Relaxed surfaces of Pb4Hf12B6Bi3Tl2Hg (Pmm2)

Miller indices refer to the conventional cell with roughly a = 3.5 Å, b = 55.5 Å, c = 6.0 Å. A slab's termination, or an adsorbate's site, needn't be the most stable one. Unless it was free, the lattice is the bulk crystal's, which may come from another functional.

A (110) slab (36 B, 18 Bi, 72 Hf, 6 Hg, 24 Pb and 12 Tl atoms), relaxed in r2SCAN+rVV10 with the first 64 atoms held:
168
Lattice="5.9945 0 0 0 55.5607 0 0 0 25.2194" pbc="T T F"
Tl 3.006 25.155 10.641
Hf 3.992 53.131 10.654
Pb 0.001 0 10.805
Hg 5.006 27.78 10.805
Hf 3.992 2.43 10.957
B 1.994 3.67 11.035
Tl 3.006 30.405 10.969
Hf 5.982 4.891 11.111
Bi 0.997 33.511 11.163
Pb 3.988 7.295 11.261
Hf 2.995 35.956 11.316
Hf 5.982 9.701 11.411
B 4.994 37.202 11.394
B 1.994 10.921 11.487
Hf 0.998 38.427 11.47
Hf 3.992 12.164 11.565
Pb 2.997 40.862 11.622
Pb 0.001 14.588 11.717
Hf 1.002 43.293 11.774
Hf 3.995 17.026 11.869
B 1.997 18.25 11.945
B 4.998 44.522 11.851
Hf 3.008 45.751 11.928
Hf 5.993 19.497 12.023
Bi 1.005 48.157 12.078
Bi 3.994 21.942 12.176
Hf 3.007 50.562 12.228
B 4.998 51.793 12.305
Tl 0.009 25.049 12.37
Hf 1.002 53.02 12.382
Hg 2.011 27.672 12.534
Pb 2.996 55.453 12.534
Hf 1.002 2.325 12.686
Tl 0.009 30.295 12.698
B 4.998 3.552 12.762
Hf 3.007 4.782 12.839
Bi 3.994 33.403 12.892
Bi 1.005 7.188 12.99
Hf 5.993 35.848 13.045
Hf 3.008 9.594 13.14
B 1.997 37.095 13.122
B 4.998 10.823 13.217
Hf 3.995 38.319 13.199
Hf 1.002 12.052 13.293
Pb 2.997 14.482 13.445
Pb 0.001 40.757 13.351
Hf 3.992 43.181 13.503
Hf 0.998 16.918 13.597
B 1.994 44.424 13.58
B 4.994 18.142 13.674
Hf 5.982 45.644 13.656
Hf 2.995 19.389 13.752
Pb 3.988 48.05 13.807
Bi 0.997 21.833 13.904
Hf 5.982 50.454 13.957
B 1.994 51.674 14.033
Tl 3.006 24.939 14.098
Hf 3.992 52.915 14.111
Hg 5.006 27.564 14.262
Pb 0.001 55.345 14.262
Hf 3.992 2.214 14.414
Tl 3.006 30.19 14.426
B 1.994 3.454 14.492
Hf 5.982 4.675 14.568
B 1.983 3.78 7.612
Tl 2.954 30.786 7.636
Hf 3.817 2.495 7.791
Hf 0.055 5.021 7.818
Pb 4.221 7.477 7.835
Bi 1.206 33.693 7.892
Hf 3.066 36.15 8.047
B 4.999 37.408 7.983
Hf 0.063 9.903 8.129
B 2.001 11.136 8.072
Hf 0.908 38.653 8.228
Hf 3.899 12.403 8.326
Pb 2.761 41.073 8.316
Pb 5.76 14.805 8.403
B 5.004 44.761 8.445
Bi 1.303 48.389 8.359
B 1.994 18.478 8.54
Hf 0.903 43.48 8.526
Hf 3.904 17.219 8.618
Hf 3.068 45.98 8.625
Hf 0.067 19.731 8.774
Bi 4.188 22.187 8.939
Hf 3.06 50.757 8.929
B 4.984 51.993 8.91
Tl 5.98 25.208 8.979
Pb 2.869 55.546 9.029
Hf 0.872 53.257 9.146
Bi 1.135 7.391 9.215
Hg 1.86 27.879 9.157
Hf 1.032 2.502 9.301
B 4.994 3.709 9.267
Hf 2.989 4.981 9.337
Tl 5.992 30.541 9.269
Bi 4.061 33.609 9.288
Hf 2.993 9.788 9.645
Hf 5.966 36.048 9.56
B 1.991 37.294 9.631
B 4.995 11.042 9.727
Hf 4.01 38.547 9.712
Hf 1.02 12.282 9.806
Pb 5.914 40.978 9.795
Pb 2.918 14.717 9.885
Hf 4.017 43.4 10.01
Hf 1.008 17.13 10.108
B 1.996 44.658 10.082
Hf 5.989 45.928 10.144
B 4.984 18.383 10.186
Pb 3.991 48.277 10.211
Hf 2.963 19.629 10.273
Bi 1.058 22.102 10.313
Hf 5.982 50.612 10.436
B 1.982 51.894 10.531
Bi 1.066 33.244 14.749
Pb 4.018 7.068 14.84
Hf 2.966 35.717 14.793
Hf 5.99 9.422 14.923
B 4.987 36.962 14.882
B 1.998 10.689 14.987
Hf 1.01 38.216 14.96
Hf 4.019 11.945 15.056
Pb 2.92 40.627 15.184
Pb 5.915 14.368 15.274
Hf 1.02 43.062 15.261
B 4.997 44.301 15.342
Hf 4.01 16.797 15.355
B 1.992 18.051 15.436
Hf 2.994 45.554 15.422
Hf 5.966 19.295 15.506
Hf 2.999 50.348 15.732
Bi 4.058 21.744 15.771
Tl 0.032 24.817 15.814
Bi 1.134 47.943 15.842
B 5.003 51.604 15.792
Hf 1.028 52.835 15.836
Hg 1.852 27.509 15.883
Hf 0.883 2.105 15.976
B 4.97 3.374 16.148
Hf 3.052 4.613 16.101
Bi 4.196 33.159 16.125
Pb 2.89 55.359 16.088
Tl 5.957 30.14 16.151
Hf 0.071 35.614 16.295
Hf 3.073 9.359 16.434
Hf 0.905 11.866 16.543
B 1.997 36.867 16.527
Hf 3.907 38.126 16.45
B 5.004 10.586 16.624
Bi 1.285 6.962 16.677
Pb 5.761 40.54 16.665
Hf 3.9 42.941 16.742
Pb 2.762 14.273 16.753
Hf 0.909 16.693 16.842
Hf 0.062 45.436 16.945
Hf 3.068 19.2 17.016
B 2.001 44.208 16.996
B 4.999 17.937 17.084
Bi 1.199 21.643 17.177
Pb 4.227 47.857 17.227
Hf 0.07 50.303 17.257
Hf 3.912 52.842 17.305
Hg 4.48 27.501 17.437
B 2.006 51.535 17.446
Tl 2.967 24.535 17.506
Pb 5.735 55.357 17.516

A (100) slab (36 B, 18 Bi, 72 Hf, 6 Hg, 24 Pb and 12 Tl atoms), relaxed in r2SCAN+rVV10 with the first 84 atoms held:
168
Lattice="5.9945 0 0 0 55.4526 0 0 0 25.3914" pbc="T T F"
Pb 2.996 0 10.964
Hf 1.002 2.438 10.964
B 4.998 3.667 10.964
Hf 3.007 4.9 10.964
Bi 1.005 7.31 10.964
Hf 3.008 9.72 10.964
B 4.998 10.952 10.964
Hf 1.002 12.184 10.964
Pb 2.997 14.619 10.964
Hf 0.998 17.059 10.964
B 4.994 18.286 10.964
Hf 2.995 19.535 10.964
Bi 0.997 21.984 10.964
Tl 3.006 25.096 10.964
Hg 5.006 27.726 10.964
Tl 3.006 30.357 10.964
Bi 0.997 33.469 10.964
Hf 2.995 35.918 10.964
B 4.994 37.167 10.964
Hf 0.998 38.393 10.964
Pb 2.997 40.834 10.964
Hf 1.002 43.269 10.964
B 4.998 44.5 10.964
Hf 3.008 45.732 10.964
Bi 1.005 48.143 10.964
Hf 3.007 50.553 10.964
B 4.998 51.785 10.964
Hf 1.002 53.015 10.964
Pb 0.001 0 12.696
Hf 3.992 2.434 12.696
B 1.994 3.677 12.696
Hf 5.982 4.9 12.696
Pb 3.988 7.309 12.696
Hf 5.982 9.72 12.696
B 1.994 10.942 12.696
Hf 3.992 12.187 12.696
Pb 0.001 14.616 12.696
Hf 3.995 17.059 12.696
B 1.997 18.286 12.696
Hf 5.993 19.535 12.696
Bi 3.994 21.984 12.696
Tl 0.009 25.098 12.696
Hg 2.011 27.726 12.696
Tl 0.009 30.354 12.696
Bi 3.994 33.468 12.696
Hf 5.993 35.918 12.696
B 1.997 37.167 12.696
Hf 3.995 38.393 12.696
Pb 0.001 40.836 12.696
Hf 3.992 43.265 12.696
B 1.994 44.511 12.696
Hf 5.982 45.733 12.696
Pb 3.988 48.143 12.696
Hf 5.982 50.552 12.696
B 1.994 51.775 12.696
Hf 3.992 53.018 12.696
Pb 2.996 0 14.428
Hf 1.002 2.438 14.428
B 4.998 3.667 14.428
Hf 3.007 4.9 14.428
Bi 1.005 7.31 14.428
Hf 3.008 9.72 14.428
B 4.998 10.952 14.428
Hf 1.002 12.184 14.428
Pb 2.997 14.619 14.428
Hf 0.998 17.059 14.428
B 4.994 18.286 14.428
Hf 2.995 19.535 14.428
Bi 0.997 21.984 14.428
Tl 3.006 25.096 14.428
Hg 5.006 27.726 14.428
Tl 3.006 30.357 14.428
Bi 0.997 33.469 14.428
Hf 2.995 35.918 14.428
B 4.994 37.167 14.428
Hf 0.998 38.393 14.428
Pb 2.997 40.834 14.428
Hf 1.002 43.269 14.428
B 4.998 44.5 14.428
Hf 3.008 45.732 14.428
Bi 1.005 48.143 14.428
Hf 3.007 50.553 14.428
B 4.998 51.785 14.428
Hf 1.002 53.015 14.428
Tl 3.189 30.78 7.795
Tl 0.098 30.432 9.214
B 1.998 3.681 9.295
Pb 4.186 7.31 9.313
B 1.998 10.939 9.296
B 2 18.297 9.303
Tl 5.979 24.95 9.284
Hg 1.823 27.698 9.309
Bi 4.157 33.524 9.314
B 2 37.163 9.303
B 1.998 44.514 9.296
Pb 4.186 48.142 9.313
B 1.998 51.772 9.295
Pb 5.787 0 9.385
Hf 0.072 4.927 9.447
Hf 0.072 9.695 9.446
Pb 5.787 14.619 9.388
Pb 5.789 40.836 9.388
Hf 0.072 45.758 9.445
Hf 0.072 50.526 9.447
Hf 3.903 2.401 9.467
Hf 3.903 12.219 9.468
Hf 3.904 17.03 9.462
Hf 0.07 19.556 9.462
Bi 4.163 22.007 9.46
Hf 0.08 35.89 9.468
Hf 3.908 38.422 9.46
Hf 3.902 43.234 9.467
Hf 3.903 53.052 9.467
Hg 1.801 27.789 16.015
Pb 5.916 0 16.247
Hf 4.015 2.431 16.193
B 1.994 3.691 16.202
Hf 5.983 4.959 16.215
Hf 5.984 9.662 16.215
B 1.996 10.93 16.202
Hf 4.017 12.19 16.192
Hf 4.01 17.049 16.189
B 1.991 18.305 16.194
Hf 5.964 19.553 16.182
Tl 0.037 25.074 16.164
Hf 5.95 35.892 16.187
B 1.983 37.144 16.191
Hf 4.002 38.401 16.189
Hf 4.016 43.262 16.192
B 1.996 44.523 16.202
Hf 5.984 45.791 16.215
Hf 5.983 50.494 16.215
B 1.995 51.761 16.202
Hf 4.015 53.022 16.192
Pb 3.985 7.31 16.298
Pb 5.919 14.621 16.257
Bi 4.048 22.01 16.304
Tl 0.071 30.518 16.284
Bi 4.034 33.406 16.314
Pb 5.916 40.828 16.26
Pb 3.984 48.142 16.299
Hg 4.452 27.927 17.541
Pb 2.754 0 17.75
Hf 0.901 2.417 17.679
Hf 3.063 4.916 17.738
Hf 3.064 9.705 17.739
Hf 0.901 12.202 17.679
Hf 0.907 17.039 17.682
Hf 3.064 19.548 17.703
Bi 1.195 22.004 17.713
Bi 1.202 33.413 17.662
Hf 3.063 35.878 17.676
Hf 0.906 38.406 17.684
Hf 0.901 43.249 17.678
Hf 3.064 45.747 17.739
Hf 3.064 50.537 17.738
Hf 0.901 53.036 17.679
B 5.001 3.692 17.842
B 5.001 10.927 17.842
Pb 2.758 14.617 17.753
B 4.997 18.297 17.842
Tl 2.979 24.937 17.839
B 4.988 37.156 17.843
Pb 2.755 40.834 17.752
B 5.002 44.525 17.841
B 5.001 51.761 17.842
Bi 1.284 7.31 18.126
Bi 1.284 48.142 18.125
